Relaxed structures from a DFT study of Al on Hf's site next to F on O's site in HfZrO4 (Pc)

They can include metastable forms and reference structures, such as a clean host or a free molecule. Learned potentials proposed many of the starting structures, and made any amorphous part.

A periodic cell (AlFHf23O95Zr24, charge -2), relaxed in DD-r2SCAN (20.5% exact exchange):
144
Lattice="-5.2573 -10.0683 5.0593 -5.2122 5.0342 -10.1186 5.2723 -5.0342 -10.1186" pbc="T T T"
Zr -0.103 -1.144 -17.89
O -1.533 -5.032 -16.567
O -1.337 0.019 -16.39
O -3.254 -2.865 -15.842
F -0.599 -2.515 -15.707
Hf -2.399 -6.209 -15.178
Hf -2.451 -1.176 -15.115
Al 0.483 -3.865 -14.916
O -1.024 -4.793 -14.055
O -3.745 -5.197 -13.909
O -3.766 -0.186 -13.903
O -1.156 0.176 -13.897
O -4.486 -7.871 -13.366
O -4.493 -2.855 -13.364
O -1.865 -7.148 -13.346
O 0.745 -2.868 -13.339
O -1.888 -2.138 -13.334
Zr -0.083 -6.143 -12.69
Zr -2.713 -3.848 -12.669
Zr -2.707 -8.846 -12.611
Zr -5.356 -6.227 -12.632
Zr 2.537 -3.849 -12.593
Zr -0.104 -1.198 -12.611
Zr -2.739 1.188 -12.629
O -3.962 -10.261 -11.389
O -1.359 -9.868 -11.358
O -3.979 -5.219 -11.366
O 1.251 -5.174 -11.407
O 3.933 -4.9 -11.36
O -1.362 -4.833 -11.415
O -1.382 0.197 -11.357
O -4.01 -0.146 -11.347
O -3.312 -7.882 -10.808
O -5.932 -7.268 -10.834
O -0.693 -7.196 -10.833
O -3.301 -2.84 -10.839
O 1.94 -2.839 -10.805
O -5.939 -2.23 -10.841
O -0.679 -2.174 -10.8
O -3.336 2.222 -10.824
Hf -2.436 -11.243 -10.115
Hf -5.035 -8.951 -10.125
Hf 0.182 -8.873 -10.093
Hf -2.41 -6.195 -10.131
Hf -5.031 -3.861 -10.1
Hf 0.225 -3.886 -10.122
Hf -2.434 -1.153 -10.096
Hf -5.051 1.265 -10.074
Hf 3.028 -6.243 -9.995
O -3.807 -10.26 -8.85
O 1.422 -5.247 -8.857
O -1.192 -4.834 -8.877
O -6.434 0.214 -8.888
O -1.179 0.2 -8.851
O -1.2 -9.878 -8.837
O -3.795 -5.232 -8.843
O -6.4 -4.875 -8.849
O 3.957 -4.595 -8.767
O -3.798 -0.201 -8.805
O -1.913 -12.217 -8.283
O -4.537 -7.918 -8.302
O 0.663 -7.93 -8.251
O -7.139 -7.197 -8.29
O -1.918 -7.187 -8.313
O -4.529 -2.866 -8.314
O 0.723 -2.871 -8.309
O -7.128 -2.198 -8.339
O -1.904 -2.156 -8.309
O -4.514 2.12 -8.264
O 3.312 -7.191 -8.167
Zr -0.153 -11.258 -7.563
Zr -2.76 -8.881 -7.575
Zr 2.451 -8.933 -7.567
Zr -5.362 -6.218 -7.568
Zr -0.139 -6.205 -7.598
Zr -7.986 -3.855 -7.576
Zr 2.461 -3.861 -7.558
Zr -2.771 -3.841 -7.594
Zr -0.136 -1.172 -7.601
Zr -5.387 -1.131 -7.536
Zr -2.81 1.21 -7.513
O -4.012 -10.24 -6.302
O 1.152 -10.235 -6.287
O -1.415 -9.881 -6.29
O -9.228 -5.267 -6.345
O -4 -5.207 -6.291
O 1.222 -5.224 -6.295
O -6.616 -4.85 -6.302
O -1.394 -4.833 -6.314
O -1.39 0.192 -6.319
O -4.12 -0.093 -6.226
O -0.722 -12.288 -5.759
O -3.328 -7.854 -5.77
O -5.954 -7.216 -5.752
O -0.695 -7.2 -5.768
O -8.581 -2.855 -5.795
O -3.336 -2.804 -5.827
O -5.943 -2.223 -5.75
O -0.692 -2.172 -5.811
O 1.937 -2.871 -5.74
O -3.353 2.153 -5.646
Hf 0.169 -3.846 -5.06
Hf -2.463 -1.134 -5.1
Hf 0.194 -14.01 -5.048
Hf -2.417 -11.247 -5.024
Hf -5.055 -8.89 -5.042
Hf 0.175 -8.875 -5.042
Hf -7.664 -6.186 -5.043
Hf -2.43 -6.175 -5.024
Hf -5.012 -3.848 -5.014
O -3.812 -10.227 -3.799
O -1.167 -9.873 -3.783
O -3.754 -5.171 -3.751
O -8.987 -5.129 -3.796
O -6.394 -4.833 -3.778
O -1.143 -4.846 -3.778
O -3.757 -0.113 -3.797
O -1.176 0.209 -3.799
O -1.916 -2.152 -3.412
O -1.903 -7.22 -3.266
O 0.744 -2.851 -3.305
O -1.961 -12.152 -3.175
O -4.535 -7.881 -3.249
O -7.185 -7.17 -3.208
O -4.492 -2.818 -3.226
Zr -0.154 -1.187 -2.589
Zr -2.759 -8.892 -2.518
Zr -5.361 -6.182 -2.503
Zr -0.155 -6.214 -2.489
Zr -2.675 -3.726 -2.386
O -4.02 -10.259 -1.263
O -1.443 -4.974 -1.262
O -1.399 -9.895 -1.236
O -4.039 -5.185 -1.223
O -0.946 -2.493 -1.131
O -3.353 -7.879 -0.738
O -5.969 -7.215 -0.706
O -3.351 -2.84 -0.595
Hf -2.437 -11.252 0.007
Hf -5.066 -8.891 -0.003
Hf -2.463 -6.219 0.023
O -3.809 -10.24 1.237
O -3.857 -5.251 1.282
O -4.555 -7.905 1.799

A periodic cell (AlFHf23O95Zr24), relaxed in r2SCAN:
144
Lattice="-5.2808 -10.1022 5.078 -5.2348 5.0511 -10.1561 5.2962 -5.0511 -10.1561" pbc="T T T"
Zr -0.065 -1.151 -17.833
O -1.531 -5.019 -16.637
O -1.36 0.009 -16.468
F -0.596 -2.471 -15.842
Hf -2.402 -6.2 -15.247
Hf -2.49 -1.178 -15.166
Al 0.488 -3.899 -14.981
O -1.023 -4.816 -14.119
O -3.762 -5.215 -13.965
O -3.803 -0.183 -13.953
O -1.163 0.174 -13.959
O -4.515 -7.921 -13.427
O -1.888 -7.178 -13.399
O -4.514 -2.857 -13.435
O 0.739 -2.881 -13.408
O -1.898 -2.153 -13.405
Zr -2.732 -8.887 -12.682
Zr -5.376 -6.236 -12.684
Zr -0.099 -6.184 -12.742
Zr -2.724 -3.86 -12.711
Zr -0.103 -1.201 -12.671
Zr -2.742 1.191 -12.671
Zr 2.551 -3.846 -12.65
O -1.361 -4.856 -11.462
O -4.03 -10.315 -11.404
O -1.393 -9.92 -11.405
O -4.004 -5.241 -11.411
O 1.265 -5.242 -11.394
O 3.896 -4.872 -11.386
O -4.012 -0.195 -11.391
O -1.382 0.188 -11.395
O -3.326 -7.919 -10.861
O -5.975 -7.303 -10.898
O -0.692 -7.239 -10.886
O -3.311 -2.86 -10.874
O 1.942 -2.849 -10.85
O -5.965 -2.21 -10.902
O -3.32 2.197 -10.868
O -0.687 -2.19 -10.845
Hf 0.188 -8.916 -10.159
Hf -2.417 -6.223 -10.175
Hf -2.44 -11.292 -10.14
Hf -5.06 -8.948 -10.135
Hf 2.836 -6.237 -10.136
Hf -5.052 -3.866 -10.143
Hf 0.217 -3.873 -10.146
Hf -2.432 -1.168 -10.13
Hf -5.06 1.169 -10.15
O -3.811 -10.292 -8.877
O -1.182 -9.905 -8.883
O -3.807 -5.247 -8.89
O 1.471 -5.232 -8.866
O -6.428 -4.887 -8.89
O -1.178 -4.863 -8.914
O 4.103 -4.842 -8.874
O -6.439 0.191 -8.926
O -1.178 0.19 -8.868
O -3.806 -0.18 -8.835
O 0.702 -7.919 -8.353
O -7.168 -2.199 -8.391
O -1.915 -12.256 -8.323
O -4.56 -7.94 -8.342
O -7.177 -7.23 -8.336
O -1.927 -7.213 -8.348
O 3.375 -7.21 -8.301
O -4.55 -2.871 -8.347
O 0.728 -2.89 -8.315
O -1.908 -2.173 -8.334
O -4.554 2.188 -8.345
Zr -0.133 -11.274 -7.613
Zr -2.767 -8.912 -7.607
Zr 2.49 -8.933 -7.63
Zr -5.392 -6.236 -7.605
Zr -0.14 -6.228 -7.62
Zr -8.015 -3.855 -7.612
Zr -2.783 -3.861 -7.624
Zr 2.509 -3.874 -7.58
Zr -0.142 -1.181 -7.606
Zr -5.409 -1.14 -7.56
Zr -2.825 1.199 -7.528
O -4.031 -10.288 -6.319
O 1.166 -10.26 -6.325
O -1.419 -9.908 -6.323
O -9.287 -5.238 -6.321
O -4.027 -5.23 -6.333
O 1.218 -5.238 -6.313
O -6.661 -4.879 -6.332
O -1.404 -4.854 -6.343
O -1.424 0.172 -6.314
O -4.145 -0.097 -6.23
O -0.721 -12.299 -5.794
O -3.349 -7.898 -5.792
O 1.963 -7.906 -5.788
O -5.974 -7.245 -5.769
O -0.705 -7.238 -5.802
O 1.942 -2.884 -5.766
O -8.611 -2.84 -5.806
O -3.347 -2.832 -5.809
O -5.988 -2.234 -5.795
O -0.705 -2.184 -5.774
O -3.388 2.172 -5.684
Hf 0.201 -13.958 -5.088
Hf -2.444 -11.268 -5.062
Hf -5.085 -8.933 -5.059
Hf 0.178 -8.917 -5.072
Hf -7.707 -6.231 -5.066
Hf -2.449 -6.22 -5.082
Hf -5.078 -3.876 -5.075
Hf 0.167 -3.864 -5.073
Hf -2.462 -1.169 -5.055
O -3.82 -10.286 -3.794
O -1.175 -9.921 -3.802
O -9.095 -5.23 -3.801
O -3.828 -5.239 -3.808
O -6.463 -4.851 -3.802
O -1.199 -4.865 -3.815
O -3.776 -0.128 -3.783
O -1.17 0.188 -3.787
O -1.931 -12.28 -3.252
O -4.57 -7.932 -3.251
O -1.93 -7.231 -3.278
O -4.55 -2.854 -3.28
O -1.932 -2.165 -3.252
O -7.227 -7.214 -3.224
O 0.697 -2.888 -3.249
Zr -2.782 -8.914 -2.519
Zr -5.427 -6.239 -2.525
Zr -0.162 -6.237 -2.528
Zr -2.789 -3.867 -2.532
Zr -0.138 -1.185 -2.521
O -4.056 -5.23 -1.259
O -1.411 -4.867 -1.27
O -4.047 -10.298 -1.241
O -1.409 -9.935 -1.249
O -3.364 -7.908 -0.718
O -6.005 -7.26 -0.706
O -3.344 -2.866 -0.695
O -0.717 -2.193 -0.691
Hf -2.457 -11.28 0.011
Hf -5.092 -8.931 0.018
Hf -2.455 -6.227 0.003
O -3.825 -10.291 1.278
O -3.85 -5.251 1.263
O -4.582 -7.933 1.819

A periodic cell (AlFHf23O95Zr24, charge -1, net moment 1 μB), relaxed in r2SCAN:
144
Lattice="-5.2808 -10.1022 5.078 -5.2348 5.0511 -10.1561 5.2962 -5.0511 -10.1561" pbc="T T T"
Zr -0.087 -1.149 -17.874
O -1.538 -5.034 -16.638
O -1.357 0.023 -16.448
F -0.609 -2.513 -15.817
Hf -2.406 -6.212 -15.245
Hf -2.478 -1.18 -15.168
Al 0.485 -3.892 -14.979
O -1.022 -4.817 -14.117
O -3.761 -5.211 -13.97
O -3.796 -0.192 -13.957
O -1.158 0.173 -13.951
O -4.51 -7.899 -13.428
O -1.882 -7.171 -13.398
O -4.512 -2.86 -13.432
O 0.742 -2.885 -13.397
O -1.897 -2.153 -13.398
Zr -2.728 -8.884 -12.673
Zr -5.383 -6.238 -12.685
Zr -0.089 -6.181 -12.741
Zr -2.723 -3.864 -12.715
Zr -0.099 -1.203 -12.668
Zr -2.74 1.188 -12.677
Zr 2.557 -3.853 -12.645
O -1.357 -4.853 -11.463
O -3.991 -10.294 -11.414
O -1.371 -9.909 -11.406
O -4.001 -5.237 -11.413
O 1.274 -5.233 -11.404
O 3.919 -4.892 -11.383
O -4.011 -0.196 -11.395
O -1.381 0.187 -11.396
O -3.327 -7.908 -10.853
O -5.967 -7.297 -10.885
O -0.692 -7.233 -10.881
O -3.309 -2.862 -10.871
O -5.962 -2.219 -10.9
O -3.317 2.195 -10.873
O 1.947 -2.85 -10.844
O -0.682 -2.19 -10.841
Hf -2.444 -11.285 -10.154
Hf -5.056 -8.963 -10.15
Hf 0.191 -8.914 -10.158
Hf -2.418 -6.218 -10.176
Hf 0.222 -3.884 -10.151
Hf -5.055 1.168 -10.152
Hf 2.884 -6.243 -10.106
Hf -5.053 -3.871 -10.144
Hf -2.43 -1.171 -10.134
O -3.814 -10.297 -8.88
O -1.189 -9.904 -8.883
O -3.81 -5.253 -8.889
O 1.44 -5.25 -8.875
O -6.427 -4.89 -8.887
O -1.188 -4.856 -8.916
O -6.442 0.187 -8.93
O -1.181 0.193 -8.875
O 4.026 -4.704 -8.838
O -3.809 -0.211 -8.837
O -7.17 -2.207 -8.392
O -4.539 2.156 -8.365
O -1.922 -12.255 -8.322
O -4.561 -7.947 -8.338
O 0.689 -7.933 -8.339
O -7.178 -7.227 -8.332
O -1.93 -7.211 -8.346
O 3.357 -7.218 -8.313
O -4.555 -2.882 -8.344
O 0.724 -2.887 -8.325
O -1.91 -2.173 -8.335
Zr -0.142 -11.282 -7.611
Zr -2.768 -8.915 -7.61
Zr 2.484 -8.942 -7.629
Zr -5.392 -6.242 -7.605
Zr -0.142 -6.227 -7.628
Zr -8.021 -3.862 -7.612
Zr -2.785 -3.861 -7.627
Zr 2.5 -3.879 -7.584
Zr -0.142 -1.18 -7.614
Zr -5.411 -1.143 -7.562
Zr -2.839 1.204 -7.541
O -4.029 -10.286 -6.321
O 1.162 -10.262 -6.327
O -1.42 -9.91 -6.321
O -9.287 -5.261 -6.329
O -4.026 -5.232 -6.33
O 1.221 -5.24 -6.317
O -6.663 -4.879 -6.33
O -1.404 -4.855 -6.346
O -1.419 0.177 -6.322
O -4.147 -0.099 -6.233
O -0.722 -12.309 -5.789
O -3.346 -7.896 -5.792
O 1.964 -7.906 -5.786
O -5.973 -7.244 -5.768
O -0.702 -7.235 -5.798
O 1.94 -2.879 -5.755
O -8.618 -2.844 -5.817
O -3.349 -2.828 -5.822
O -5.987 -2.239 -5.793
O -0.703 -2.185 -5.79
O -3.391 2.175 -5.685
Hf 0.199 -13.989 -5.077
Hf -2.436 -11.274 -5.052
Hf -5.084 -8.932 -5.062
Hf 0.18 -8.914 -5.075
Hf -7.712 -6.227 -5.063
Hf -2.446 -6.216 -5.078
Hf -5.072 -3.876 -5.072
Hf 0.173 -3.862 -5.08
Hf -2.466 -1.16 -5.074
O -3.827 -10.277 -3.803
O -1.175 -9.903 -3.803
O -9.063 -5.18 -3.811
O -3.811 -5.228 -3.8
O -6.447 -4.853 -3.802
O -1.186 -4.864 -3.816
O -3.773 -0.125 -3.79
O -1.175 0.196 -3.792
O -4.567 -7.928 -3.256
O -1.929 -7.231 -3.278
O -4.547 -2.852 -3.281
O 0.709 -2.896 -3.267
O -1.936 -2.166 -3.3
O -1.953 -12.226 -3.219
O -7.226 -7.203 -3.217
Zr -2.781 -8.918 -2.524
Zr -5.418 -6.232 -2.526
Zr -0.161 -6.238 -2.53
Zr -2.772 -3.845 -2.515
Zr -0.144 -1.199 -2.542
O -4.046 -10.298 -1.251
O -4.052 -5.227 -1.255
O -1.417 -4.9 -1.274
O -1.409 -9.927 -1.244
O -0.755 -2.277 -0.809
O -3.367 -7.908 -0.725
O -6.003 -7.255 -0.706
O -3.354 -2.853 -0.695
Hf -2.453 -11.283 0.007
Hf -5.095 -8.932 0.009
Hf -2.458 -6.233 0.002
O -3.824 -10.29 1.266
O -3.856 -5.259 1.262
O -4.585 -7.936 1.813

A periodic cell (AlFHf23O95Zr24, charge -2), relaxed in r2SCAN:
144
Lattice="-5.2808 -10.1022 5.078 -5.2348 5.0511 -10.1561 5.2962 -5.0511 -10.1561" pbc="T T T"
Zr -0.1 -1.137 -17.947
O -1.544 -5.051 -16.627
O -1.344 0.016 -16.443
O -3.266 -2.868 -15.907
F -0.602 -2.527 -15.781
Hf -2.413 -6.234 -15.237
Hf -2.463 -1.181 -15.168
Al 0.485 -3.878 -14.976
O -1.025 -4.809 -14.109
O -3.758 -5.216 -13.962
O -3.78 -0.191 -13.952
O -1.156 0.179 -13.945
O -4.505 -7.896 -13.417
O -1.877 -7.169 -13.394
O -4.513 -2.865 -13.417
O 0.746 -2.877 -13.392
O -1.895 -2.147 -13.388
Zr -2.716 -8.873 -12.659
Zr -5.38 -6.248 -12.682
Zr -0.08 -6.163 -12.739
Zr -2.723 -3.864 -12.719
Zr -0.1 -1.201 -12.659
Zr -2.746 1.192 -12.677
Zr 2.554 -3.859 -12.64
O -1.368 -4.849 -11.455
O -3.984 -10.296 -11.425
O -1.366 -9.901 -11.396
O -3.999 -5.238 -11.405
O 1.258 -5.196 -11.44
O 3.943 -4.91 -11.396
O -4.026 -0.16 -11.384
O -1.389 0.196 -11.395
O -5.959 -7.295 -10.871
O -0.694 -7.224 -10.87
O -3.312 -2.851 -10.874
O -5.963 -2.238 -10.882
O -3.34 2.218 -10.862
O -3.326 -7.906 -10.843
O 1.947 -2.845 -10.842
O -0.683 -2.184 -10.839
Hf -2.444 -11.28 -10.155
Hf -5.056 -8.979 -10.161
Hf -2.418 -6.215 -10.171
Hf 0.225 -3.896 -10.161
Hf 0.188 -8.903 -10.134
Hf -5.052 -3.875 -10.141
Hf -2.439 -1.161 -10.135
Hf -5.065 1.24 -10.126
Hf 3.022 -6.253 -10.039
O -3.816 -10.295 -8.882
O -1.196 -9.906 -8.869
O -3.808 -5.254 -8.876
O 1.427 -5.264 -8.888
O -6.424 -4.891 -8.881
O -1.194 -4.847 -8.91
O -6.451 0.208 -8.92
O -1.18 0.203 -8.883
O 3.983 -4.602 -8.788
O -3.81 -0.211 -8.833
O -7.165 -2.207 -8.373
O -1.926 -12.253 -8.315
O 0.671 -7.952 -8.29
O -4.561 -7.946 -8.331
O -7.174 -7.22 -8.322
O -1.929 -7.209 -8.344
O -4.554 -2.88 -8.344
O 0.722 -2.88 -8.34
O -1.914 -2.163 -8.339
O -4.536 2.141 -8.324
O 3.343 -7.217 -8.227
Zr -0.151 -11.297 -7.593
Zr 2.469 -8.959 -7.602
Zr -2.769 -8.912 -7.604
Zr -5.385 -6.239 -7.597
Zr -0.14 -6.224 -7.628
Zr -8.022 -3.87 -7.607
Zr -2.784 -3.854 -7.625
Zr 2.471 -3.875 -7.584
Zr -0.137 -1.174 -7.63
Zr -5.409 -1.138 -7.563
Zr -2.827 1.217 -7.546
O -9.276 -5.294 -6.359
O -4.031 -10.275 -6.322
O 1.155 -10.268 -6.31
O -1.423 -9.911 -6.309
O -4.022 -5.225 -6.311
O 1.224 -5.243 -6.313
O -6.652 -4.869 -6.321
O -1.404 -4.848 -6.335
O -1.403 0.193 -6.34
O -4.149 -0.088 -6.242
O -0.726 -12.33 -5.781
O -3.342 -7.878 -5.788
O -5.979 -7.242 -5.769
O -0.698 -7.227 -5.788
O -8.62 -2.865 -5.817
O 1.944 -2.877 -5.757
O -3.353 -2.809 -5.846
O -5.974 -2.235 -5.77
O -0.697 -2.181 -5.824
O -3.371 2.17 -5.672
Hf 0.194 -14.06 -5.066
Hf -5.076 -8.922 -5.063
Hf 0.177 -8.905 -5.064
Hf -7.701 -6.213 -5.063
Hf 0.171 -3.858 -5.081
Hf -2.473 -1.138 -5.117
Hf -2.423 -11.286 -5.043
Hf -2.441 -6.196 -5.048
Hf -5.04 -3.863 -5.039
O -3.826 -10.263 -3.812
O -1.168 -9.899 -3.796
O -9.026 -5.15 -3.806
O -3.768 -5.192 -3.766
O -1.148 -4.859 -3.794
O -6.422 -4.847 -3.793
O -3.77 -0.115 -3.809
O -1.179 0.215 -3.812
O -1.933 -2.154 -3.409
O -4.559 -7.91 -3.261
O -1.917 -7.239 -3.277
O 0.739 -2.87 -3.312
O -1.972 -12.188 -3.189
O -7.218 -7.191 -3.217
O -4.523 -2.833 -3.245
Zr -0.154 -1.195 -2.598
Zr -2.771 -8.922 -2.529
Zr -5.387 -6.206 -2.515
Zr -0.156 -6.236 -2.506
Zr -2.701 -3.749 -2.412
O -4.042 -10.294 -1.263
O -1.444 -4.978 -1.262
O -1.408 -9.926 -1.237
O -4.058 -5.205 -1.227
O -0.91 -2.469 -1.088
O -3.368 -7.903 -0.737
O -5.996 -7.242 -0.705
O -3.361 -2.844 -0.612
Hf -2.446 -11.287 0.005
Hf -5.089 -8.922 -0.005
Hf -2.47 -6.24 0.02
O -3.822 -10.278 1.244
O -3.865 -5.269 1.284
O -4.581 -7.934 1.805
